Relaxed structures from a DFT study of a free-standing 0.63 nm diameter [001] nanowire of MoSi2 (I4/mmm); 18 atoms per repeat

They can include metastable forms, forms that only their symmetry keeps from distorting, and reference structures, such as a clean host or a free molecule. Many lattices were held, and may come from another functional.

A wire (6 Mo and 12 Si atoms), relaxed in PBEsol:
18
Lattice="7.8199 0 0 0 16.1 0 0 -8.05 13.943" pbc="T F F"
Si 1.291 3.248 4.667
Si 6.529 3.248 4.667
Mo 3.91 3.261 4.725
Si 2.619 1.72 6.195
Si 5.201 1.72 6.195
Mo 0 1.778 6.208
Mo 0 4.81 6.186
Si 2.634 4.783 6.214
Si 5.186 4.783 6.214
Si 1.276 3.267 7.729
Si 6.544 3.267 7.729
Si 1.291 6.33 7.748
Mo 3.91 6.272 7.735
Si 6.529 6.33 7.748
Mo 3.91 3.24 7.757
Mo 0 4.789 9.219
Si 2.619 4.802 9.276
Si 5.201 4.802 9.276

A wire (6 Mo and 12 Si atoms, spin-polarized), relaxed in r2SCAN:
18
Lattice="7.8199 0 0 0 16.1 0 0 -8.05 13.943" pbc="T F F"
Si 1.292 3.244 4.647
Si 6.528 3.244 4.647
Mo 3.91 3.242 4.732
Si 2.618 1.7 6.19
Si 5.202 1.7 6.19
Mo 0 1.786 6.188
Mo 0 4.837 6.16
Si 2.651 4.768 6.229
Si 5.169 4.768 6.229
Si 1.259 3.282 7.714
Si 6.561 3.282 7.714
Mo 3.91 3.213 7.783
Si 1.292 6.35 7.753
Mo 3.91 6.264 7.755
Si 6.528 6.35 7.753
Mo 0 4.808 9.211
Si 2.618 4.806 9.296
Si 5.202 4.806 9.296
